Relaxed surfaces of Bi2Pb3Te6 (Fddd)

Miller indices refer to the conventional cell with roughly a = 9.0 Å, b = 12.8 Å, c = 27.1 Å. A slab's termination, or an adsorbate's site, needn't be the most stable one. Unless it was free, the lattice is the bulk crystal's, which may come from another functional.

A (103) slab (16 Bi, 24 Pb and 48 Te atoms), relaxed in r2SCAN+rVV10 with the first 44 atoms held:
88
Lattice="12.7663 0 0 0 19.0377 0 0 0 24.1348" pbc="T T F"
Te 4.731 0.12 10.403
Pb 11.17 3.187 10.434
Te 7.923 3.312 10.421
Te 1.652 9.639 10.403
Pb 7.979 12.706 10.434
Te 11.227 12.831 10.421
Bi 1.596 0.049 10.468
Pb 7.979 0.108 10.528
Bi 4.787 3.247 10.493
Pb 1.596 6.407 10.481
Te 4.803 6.407 10.481
Te 11.155 6.407 10.481
Te 7.923 9.502 10.541
Bi 4.787 9.567 10.468
Pb 11.17 9.627 10.528
Bi 1.596 12.765 10.493
Te 1.58 15.926 10.481
Pb 4.787 15.926 10.481
Te 7.994 15.926 10.481
Te 11.227 19.021 10.541
Te 1.652 3.175 10.559
Te 4.731 12.694 10.559
Pb 4.787 0.039 13.607
Te 1.54 0.163 13.594
Bi 11.17 6.419 13.641
Te 8.035 6.491 13.576
Pb 1.596 9.557 13.607
Te 4.843 9.682 13.594
Bi 7.979 15.938 13.641
Te 11.114 16.009 13.576
Te 8.035 0.026 13.732
Bi 11.17 0.098 13.666
Te 4.772 3.259 13.654
Pb 7.979 3.259 13.654
Te 11.186 3.259 13.654
Te 1.54 6.354 13.714
Pb 4.787 6.479 13.701
Te 11.114 9.545 13.732
Bi 7.979 9.617 13.666
Te 1.611 12.777 13.654
Te 7.963 12.777 13.654
Pb 11.17 12.777 13.654
Te 4.843 15.873 13.714
Pb 1.596 15.997 13.701
Te 8.024 6.272 6.968
Te 11.125 15.791 6.968
Te 7.979 0.007 7.284
Te 11.105 3.223 7.261
Te 11.17 9.526 7.284
Te 8.045 12.741 7.261
Te 1.529 6.441 7.404
Pb 4.904 6.414 7.447
Pb 1.479 15.933 7.447
Te 4.854 15.96 7.404
Te 1.627 0.045 7.497
Pb 11.174 0.067 7.484
Te 4.813 3.185 7.538
Pb 1.622 3.333 7.513
Bi 8.025 3.41 7.495
Te 4.756 9.564 7.497
Pb 7.975 9.586 7.484
Te 1.571 12.704 7.538
Pb 4.761 12.852 7.513
Bi 11.125 12.929 7.495
Bi 11.249 6.625 7.561
Bi 7.9 16.144 7.561
Te 11.139 0.101 16.638
Bi 4.866 3.041 16.574
Bi 1.642 6.255 16.64
Pb 8.005 6.333 16.622
Te 11.196 6.48 16.597
Te 8.01 9.62 16.638
Bi 1.517 12.56 16.574
Bi 4.741 15.774 16.64
Pb 11.144 15.852 16.622
Te 7.954 15.999 16.597
Pb 1.592 0.079 16.651
Te 7.912 3.224 16.731
Pb 11.287 3.251 16.687
Pb 4.791 9.598 16.651
Te 11.238 12.743 16.731
Pb 7.862 12.77 16.687
Te 4.787 0.139 16.851
Te 4.722 6.443 16.874
Te 1.596 9.658 16.851
Te 1.661 15.962 16.874
Te 1.641 3.394 17.167
Te 4.742 12.913 17.167

A (010) slab (8 Bi, 12 Pb and 24 Te atoms), relaxed in r2SCAN+rVV10 with the first 22 atoms held:
44
Lattice="8.9398 0 0 -4.4699 13.5134 0 0 0 24.1469" pbc="T T F"
Te 5.49 1.139 10.422
Te 1.215 5.618 10.422
Te 1.215 1.139 10.534
Pb -1.117 3.378 10.478
Te 5.49 5.618 10.534
Pb -1.117 7.817 10.478
Bi 3.352 7.901 10.478
Te -3.352 10.135 10.493
Te 1.117 10.135 10.462
Bi -1.117 12.37 10.478
Pb 3.352 12.454 10.478
Te 3.45 7.896 13.613
Te -1.215 12.374 13.613
Bi 1.117 1.144 13.669
Pb 5.587 1.06 13.669
Te -1.117 3.378 13.685
Te 3.352 3.378 13.654
Bi 5.587 5.613 13.669
Pb 1.117 5.697 13.669
Te -1.215 7.896 13.725
Pb 1.117 10.135 13.669
Te 3.45 12.374 13.725
Te 3.352 3.378 6.996
Te -1.117 3.378 7.268
Pb 1.139 1.042 7.443
Pb 5.566 5.714 7.443
Te -1.04 7.841 7.39
Te 3.256 7.909 7.45
Te -1.021 12.361 7.45
Te 3.275 12.429 7.39
Bi 5.527 1.191 7.507
Bi 1.178 5.566 7.507
Pb -3.352 10.135 7.489
Bi -1.178 7.948 16.64
Bi 3.413 12.322 16.64
Te 1.021 1.152 16.697
Pb 3.352 3.378 16.658
Te 5.684 5.605 16.697
Pb 3.374 7.799 16.704
Pb -1.139 12.471 16.704
Te 5.665 1.085 16.757
Te 1.04 5.672 16.757
Te 1.117 10.135 16.879
Te -3.352 10.135 17.151

A (011) slab (8 Bi, 12 Pb and 24 Te atoms), relaxed in r2SCAN+rVV10 with the first 14 atoms held:
44
Lattice="8.9398 0 0 0 14.9451 0 0 0 25.0976" pbc="T T F"
Bi 5.587 0.304 11.07
Pb 1.117 0.38 11.106
Bi 7.822 7.777 11.07
Pb 3.352 7.853 11.106
Te 3.45 2.392 11.995
Te 1.02 9.865 11.995
Te 7.725 2.345 12.096
Te 5.685 9.817 12.096
Pb 1.117 4.393 13.002
Pb 3.352 11.866 13.002
Te 7.725 6.442 13.907
Te 5.685 13.914 13.907
Te 3.45 6.394 14.009
Te 1.02 13.867 14.009
Pb 5.546 7.158 7.536
Pb 7.864 14.631 7.536
Te 5.561 1.463 8.198
Te 1.225 1.572 8.153
Te 7.849 8.936 8.198
Te 3.244 9.045 8.153
Pb 7.855 3.445 9.243
Pb 5.555 10.918 9.243
Bi 3.227 3.646 9.398
Bi 1.243 11.119 9.398
Te 1.143 5.687 9.884
Te 3.326 13.159 9.884
Te 5.593 5.691 10.138
Te 7.816 13.164 10.138
Pb 3.432 0.95 15.184
Pb 1.038 8.423 15.184
Bi 7.692 1.208 15.289
Bi 5.718 8.68 15.289
Te 1.092 3.048 15.816
Te 3.378 10.521 15.816
Te 5.582 2.924 16.321
Te 7.828 10.397 16.321
Pb 7.79 5.256 16.755
Bi 3.329 5.438 16.767
Pb 5.619 12.728 16.755
Bi 1.14 12.911 16.767
Te 5.498 7.179 17.82
Te 7.912 14.651 17.82
Te 1.172 7.079 17.885
Te 3.298 14.552 17.885

A (113) slab (8 Bi, 12 Pb and 24 Te atoms), relaxed in r2SCAN+rVV10 with the first 22 atoms held:
44
Lattice="7.7926 0 0 0.1007 17.4146 0 0 0 24.4879" pbc="T T F"
Te 5.784 6.209 10.018
Pb 7.076 3.246 10.113
Bi 4.512 9.064 10.124
Te 3.217 11.947 10.12
Bi 1.948 14.842 10.102
Te 0.667 0.324 10.158
Te 4.449 2.085 11.541
Te 1.888 7.976 11.455
Pb 5.844 16.552 11.492
Pb 3.18 5.045 11.575
Te 7.228 13.661 11.562
Pb 7.076 6.69 12.912
Te 5.807 9.649 12.947
Te 3.128 15.488 12.926
Te 0.575 3.758 13.033
Pb 4.512 12.597 12.996
Te 1.796 11.411 14.33
Bi 5.744 2.67 14.364
Pb 3.18 8.489 14.375
Bi 0.616 14.307 14.386
Te 7.139 17.202 14.368
Te 4.472 5.526 14.47
Te 5.821 2.753 7.37
Te 0.806 14.332 7.386
Te 3.306 8.458 7.477
Pb 1.853 11.278 7.518
Pb 7.126 17.281 7.546
Te 7.012 10.024 8.34
Te 4.536 16.014 8.616
Te 1.871 4.384 8.651
Bi 3.433 1.862 8.798
Bi 0.798 7.442 8.795
Pb 6.045 13.185 8.786
Bi 1.666 4.293 15.693
Bi 6.823 9.873 15.69
Pb 4.311 15.964 15.702
Te 0.593 7.351 15.836
Te 5.82 13.135 15.872
Te 3.244 1.711 16.148
Pb 3.23 11.868 16.941
Pb 0.61 0.457 16.97
Te 6.95 3.277 17.011
Te 4.435 8.981 17.118
Te 1.758 14.817 17.101

A (001) slab (8 Bi, 12 Pb and 24 Te atoms), relaxed in r2SCAN+rVV10 with the first 22 atoms held:
44
Lattice="7.7926 0 0 -2.4633 14.6457 0 0 0 27.9734" pbc="T T F"
Pb 5.844 0 11.668
Te 0.768 1.783 11.747
Te 5.793 5.54 11.747
Pb 0.716 7.323 11.668
Te 3.432 9.106 11.747
Te 0.665 12.862 11.747
Bi 3.28 3.661 11.752
Bi -1.847 10.984 11.752
Te 4.55 1.822 13.987
Pb -0.616 3.661 13.987
Te 2.011 5.501 13.987
Te -0.578 9.145 13.987
Pb 2.049 10.984 13.987
Te 4.676 12.824 13.987
Bi 5.844 0 16.221
Te 0.676 1.719 16.226
Te 5.885 5.604 16.226
Bi 0.716 7.323 16.221
Te 3.341 9.042 16.226
Te 0.757 12.927 16.226
Pb 3.28 3.661 16.305
Pb -1.847 10.984 16.305
Te 0.688 1.762 7.152
Te 0.727 12.859 7.15
Pb 5.837 0.001 7.413
Bi -0.506 14.634 9.085
Te 4.513 1.898 9.396
Te 4.706 12.761 9.411
Pb -0.403 3.439 9.469
Te 2.149 5.444 9.528
Te -0.705 9.201 9.545
Pb 1.828 11.191 9.482
Bi 4.594 7.315 9.805
Pb 2.046 10.981 18.179
Te -0.495 9.027 18.447
Te 4.604 12.945 18.448
Bi 1.663 0.26 18.605
Te 4.525 1.727 18.569
Te 2.022 5.583 18.578
Bi 4.864 7.083 18.554
Pb 7.164 3.662 18.685
Pb 3.293 3.67 20.568
Te 0.647 1.814 20.805
Te 5.879 5.526 20.782

A (131) slab (12 Bi, 18 Pb and 36 Te atoms), relaxed in r2SCAN+rVV10 with the first 28 atoms held:
66
Lattice="14.2335 0 0 4.2112 14.2419 0 0 0 28.0963" pbc="T T F"
Te 13.483 14.017 11.657
Bi 6.382 6.276 11.985
Te 13.472 6.217 12.077
Te 17.802 12.813 12.215
Bi 10.659 12.755 12.307
Te 3.558 5.014 12.635
Pb 14.982 11.477 12.948
Te 7.82 11.606 12.946
Bi 14.969 3.737 13.258
Te 7.878 3.846 13.266
Pb 4.962 10.231 13.573
Te 12.079 10.238 13.586
Te 12.13 2.538 13.796
Pb 5.058 2.459 13.899
Pb 9.176 8.985 14.197
Te 16.337 8.905 14.3
Te 2.155 1.206 14.51
Pb 9.271 1.213 14.524
Te 6.356 7.598 14.83
Bi 13.498 7.707 14.838
Pb 17.696 14.209 15.148
Te 10.624 14.079 15.151
Te 10.675 6.43 15.461
Bi 7.785 12.931 15.789
Te 14.876 12.872 15.881
Te 14.995 5.226 16.019
Bi 7.852 5.167 16.111
Te 4.962 11.668 16.44
Bi 14.729 8.402 7.569
Te 12.028 7.425 7.778
Te 2.105 6.112 8.354
Bi 9.285 5.86 8.82
Te 6.382 4.945 9.203
Pb 13.465 4.924 9.311
Te 10.634 3.459 9.454
Te 10.663 11.525 9.589
Te 15.026 10.169 9.847
Pb 3.547 3.541 10.043
Pb 7.998 10.086 10.288
Te 14.879 2.32 10.514
Pb 7.717 2.375 10.566
Pb 12.181 9.096 10.636
Te 5.03 8.715 10.802
Pb 16.373 7.559 11.109
Te 4.981 1.002 11.154
Bi 12.193 0.989 11.333
Te 9.277 7.405 11.317
Te 4.956 4.039 16.78
Bi 16.274 10.455 16.764
Te 9.253 10.442 16.942
Pb 12.094 3.885 16.987
Te 9.203 2.729 17.295
Pb 2.052 2.347 17.461
Pb 6.516 9.069 17.53
Te 13.588 9.123 17.582
Pb 6.236 1.358 17.809
Pb 10.686 7.903 18.054
Te 13.441 1.274 18.249
Te 7.781 14.16 18.507
Te 3.6 7.985 18.642
Pb 15.002 6.519 18.786
Te 7.852 6.499 18.894
Bi 4.948 5.584 19.277
Te 12.129 5.331 19.742
Te 2.205 4.018 20.319
Bi 13.738 3.041 20.527

A (115) slab (12 Bi, 18 Pb and 36 Te atoms), relaxed in r2SCAN+rVV10 with the first 27 atoms held:
66
Lattice="7.7926 0 0 2.7653 22.7544 0 0 0 28.2143" pbc="T T F"
Te 1.796 6.981 11.579
Pb 3.28 18.367 11.671
Te 0.553 2.66 11.985
Te 9.781 21.236 12.286
Bi 8.408 9.772 12.357
Bi 7.076 5.467 12.69
Te 8.469 16.757 12.761
Te 7.139 12.579 13.062
Pb 7.177 19.626 13.376
Te 5.896 8.258 13.468
Te 4.563 3.959 13.81
Bi 5.844 15.371 13.778
Te 5.907 22.483 14.149
Pb 4.512 11.099 14.154
Pb 3.18 6.776 14.463
Te 4.572 18.11 14.594
Te 3.22 13.991 14.802
Pb 1.847 2.571 14.933
Te 1.885 9.619 15.247
Pb 3.28 21.003 15.242
Te 8.256 5.388 15.586
Bi 9.741 16.73 15.618
Te 6.924 1.089 15.928
Pb 8.408 12.476 16.02
Te 8.446 19.523 16.334
Te 7.117 15.344 16.635
Bi 5.744 3.88 16.706
Te 4.417 12.886 7.308
Bi 3.229 15.439 8.278
Te 8.345 14.196 8.546
Te 3.37 22.656 8.479
Bi 1.976 11.612 8.571
Te 9.758 18.479 8.667
Pb 7.02 2.542 9.291
Te 7.238 9.858 9.488
Bi 8.815 21.249 9.529
Te 4.273 1.303 9.696
Te 5.906 5.65 9.898
Pb 7.35 17.108 9.961
Pb 5.901 12.58 10.146
Te 5.842 19.834 10.45
Pb 4.664 8.362 10.678
Te 4.459 15.459 10.886
Pb 3.409 4.065 10.981
Te 3.076 11.46 11.254
Bi 4.809 22.601 11.25
Te 5.78 10.824 17.057
Bi 7.107 22.433 17.217
Te 4.515 6.778 17.423
Te 3.214 2.432 17.791
Pb 4.428 13.784 17.81
Te 4.599 20.812 18.055
Bi 3.04 9.384 18.255
Te 3.138 16.588 18.346
Pb 1.588 5.313 18.453
Pb 0.309 0.824 18.744
Te 1.861 12.292 18.925
Pb 9.772 19.607 19.024
Pb 8.337 14.945 19.433
Te 6.887 3.763 19.468
Te 8.582 7.985 19.797
Bi 6.682 10.998 19.873
Te 8.326 22.237 19.872
Pb 5.834 6.755 20.119
Te 5.747 13.609 20.67
Te 4.366 9.467 20.916

A (111) slab (8 Bi, 12 Pb and 24 Te atoms), relaxed in r2SCAN+rVV10 with the first 14 atoms held:
44
Lattice="7.7926 0 0 -2.564 14.0007 0 0 0 28.0917" pbc="T T F"
Bi 1.847 2.545 11.98
Te 0.575 9.521 12.089
Pb 5.744 4.672 12.556
Te 4.472 11.72 12.685
Te 0.553 13.908 13.171
Bi 5.744 9.067 13.747
Te 7.127 2.058 13.794
Te 3.028 4.282 14.298
Bi 1.847 11.275 14.345
Te -0.754 6.433 14.921
Te 3.12 8.622 15.407
Pb 4.411 1.669 15.536
Te -0.777 10.82 16.003
Bi 0.515 3.795 16.112
Te 5.719 6.3 7.248
Bi 4.489 13.061 7.716
Te 1.868 8.337 7.794
Te 5.779 10.563 8.333
Pb 6.862 3.712 8.543
Bi 3.335 6.117 8.939
Te 1.864 12.778 8.874
Te 0.679 0.877 9.489
Pb -0.671 7.797 9.53
Te 4.357 3.019 10.14
Pb 3.18 10.066 10.078
Te 0.552 5.12 10.772
Pb -0.776 12.061 10.87
Pb 5.618 0.375 11.283
Te 4.306 7.373 11.441
Te 3.285 12.968 16.651
Pb 4.537 5.965 16.808
Pb 0.574 8.28 17.222
Te 1.811 1.22 17.32
Te 5.798 3.322 17.952
Pb 4.412 10.275 18.014
Te 1.683 5.463 18.603
Pb 0.469 12.544 18.561
Bi 6.82 0.223 19.153
Te 5.727 7.563 19.218
Pb 3.293 2.629 19.549
Te 1.812 9.778 19.758
Te -2.07 12.004 20.298
Bi 3.102 7.28 20.375
Te 4.437 0.041 20.843

A (102) slab (12 Bi, 18 Pb and 36 Te atoms), relaxed in r2SCAN+rVV10 with the first 26 atoms held:
66
Lattice="12.7663 0 0 6.3831 16.2029 0 0 0 25.1989" pbc="T T F"
Bi 4.787 4.74 10.435
Te 14.418 4.682 10.513
Bi 1.596 1.598 11.036
Te 4.731 1.656 10.958
Te 11.227 1.549 11.12
Pb 7.979 1.668 11.083
Te 7.963 14.705 11.667
Pb 11.17 14.705 11.667
Te 14.378 14.705 11.667
Te 4.843 11.657 12.215
Pb 14.362 11.538 12.252
Bi 7.979 11.608 12.299
Te 11.114 11.55 12.377
Te 8.035 8.524 12.822
Pb 4.787 8.537 12.947
Bi 11.17 8.467 12.9
Te 14.306 8.417 12.984
Te 4.772 5.37 13.531
Pb 7.979 5.37 13.531
Te 11.186 5.37 13.531
Pb 4.787 2.203 14.116
Te 1.54 2.323 14.079
Te 8.035 2.216 14.241
Bi 11.17 2.273 14.163
Te 17.498 15.393 14.686
Bi 14.362 15.335 14.764
Te 11.129 4.093 7.24
Bi 7.818 3.748 7.55
Pb 1.614 3.957 7.547
Te 4.858 4.425 7.523
Te 7.932 0.891 7.886
Te 1.65 1.044 8.051
Pb 11.186 1.129 8.067
Te 17.463 13.844 8.234
Pb 8.061 13.969 8.741
Te 11.21 14.113 8.663
Bi 14.486 13.988 8.848
Te 14.373 10.955 8.951
Te 7.891 10.899 9.152
Bi 4.933 11.108 9.281
Pb 11.203 11.105 9.342
Pb 14.375 7.871 9.9
Te 4.763 7.818 9.975
Te 11.201 7.846 9.98
Pb 11.182 4.713 10.226
Te 7.971 4.794 10.243
Te 11.178 15.281 14.955
Pb 7.967 15.362 14.973
Te 7.948 12.229 15.219
Te 14.387 12.256 15.224
Pb 17.541 12.204 15.299
Pb 7.947 8.97 15.857
Bi 14.216 8.966 15.918
Te 11.258 9.176 16.047
Te 4.776 9.12 16.248
Bi 4.663 6.086 16.351
Te 7.939 5.962 16.536
Pb 11.089 6.106 16.458
Te 14.453 6.23 16.965
Pb 1.58 2.743 17.132
Te 11.116 2.828 17.147
Te 4.834 2.981 17.313
Bi 4.948 0.124 17.649
Te 14.292 15.65 17.676
Pb 17.535 16.118 17.652
Te 8.02 15.982 17.959

A (123) slab (20 Bi, 30 Pb and 60 Te atoms), relaxed in r2SCAN+rVV10 with the first 44 atoms held:
110
Lattice="19.0377 0 0 -6.4437 18.0014 0 0 0 25.7769" pbc="T T F"
Te 6.177 4.313 11.748
Te -0.194 8.893 11.668
Te -0.237 13.406 11.681
Pb 9.407 13.375 11.73
Pb 3.037 17.876 11.73
Te -0.11 4.419 11.752
Bi 3.05 4.416 11.772
Pb 9.409 4.408 11.763
Bi 15.767 4.399 11.755
Pb 3.038 8.908 11.763
Bi 9.397 8.899 11.755
Te 12.557 8.897 11.774
Bi 15.718 8.917 11.772
Te 6.271 9.003 11.779
Pb 2.967 13.441 11.796
Te 6.187 13.397 11.774
Te 12.611 13.49 11.766
Te 12.431 17.827 11.761
Pb -3.403 17.942 11.796
Te -0.183 17.92 11.752
Te 6.24 17.911 11.845
Te 12.641 4.423 11.858
Te 15.696 2.129 13.919
Te 15.653 6.642 13.932
Pb -0.11 2.144 14.014
Bi 6.248 2.135 14.005
Te 9.409 2.133 14.024
Te 3.122 2.239 14.029
Bi 12.569 2.153 14.022
Te 3.038 6.634 14.024
Pb 6.258 6.612 13.98
Pb -0.182 6.678 14.047
Te 9.462 6.727 14.016
Pb -0.112 11.112 13.98
Te 9.282 11.063 14.011
Te -3.332 11.156 14.003
Pb 12.486 11.178 14.047
Te -3.415 15.55 13.998
Pb -0.183 15.645 14.014
Bi 6.175 15.637 14.005
Te 9.335 15.656 14.003
Bi 12.496 15.654 14.022
Te 3.092 11.147 14.095
Te 3.049 15.661 14.108
Te -0.079 17.703 7.035
Te 12.558 13.49 7.204
Te 6.259 17.94 7.178
Te 12.528 17.859 7.22
Te 6.165 13.369 7.256
Te -0.114 13.432 7.356
Pb -3.261 13.287 7.462
Pb 9.222 13.531 7.484
Pb -3.344 17.962 7.521
Bi 15.633 0.135 7.635
Bi 2.829 17.99 7.559
Te 15.747 2.665 8.97
Te -3.19 10.828 9.216
Bi -0.163 15.724 9.227
Bi 12.524 15.653 9.192
Pb 6.148 15.612 9.299
Te 2.971 15.652 9.312
Te 9.421 2.198 9.378
Te 9.366 11.187 9.417
Te 3.085 2.192 9.497
Te 3.043 11.151 9.452
Te -3.31 15.6 9.466
Pb -0.005 2.026 9.587
Pb 12.563 2.014 9.583
Te 9.424 6.825 9.641
Bi -0.172 11.396 9.58
Pb 12.589 11.388 9.581
Bi 5.989 11.483 9.56
Te 9.396 15.87 9.579
Te 2.987 6.618 9.717
Pb 12.614 6.642 9.771
Pb 6.071 6.698 9.784
Te 15.821 6.691 9.777
Pb -3.216 17.855 15.993
Te 6.071 17.862 16
Pb 9.279 17.911 16.005
Te 12.469 17.728 16.136
Te -0.132 17.935 16.059
Pb 9.304 4.525 16.19
Pb 15.774 4.538 16.194
Te 12.497 8.683 16.197
Bi -3.134 13.071 16.217
Bi 3.027 13.157 16.197
Pb 9.304 13.165 16.196
Te 6.214 4.36 16.28
Te 6.166 8.954 16.311
Te -0.188 13.402 16.324
Te -0.122 4.354 16.398
Te 12.527 13.366 16.359
Bi 3.019 8.829 16.55
Te -0.115 8.901 16.465
Pb 15.745 8.941 16.478
Bi 9.369 8.9 16.585
Te 6.045 13.725 16.561
Te 12.589 3.887 16.807
Bi 12.703 6.417 18.142
Bi 0.027 6.564 18.218
Pb 6.199 6.591 18.256
Pb 12.671 11.022 18.293
Pb 6.116 11.266 18.315
Te 2.969 11.122 18.421
Te -3.31 11.184 18.521
Te 15.634 6.614 18.599
Te 9.365 6.694 18.557
Te 9.335 11.063 18.573
Te 2.934 6.85 18.742
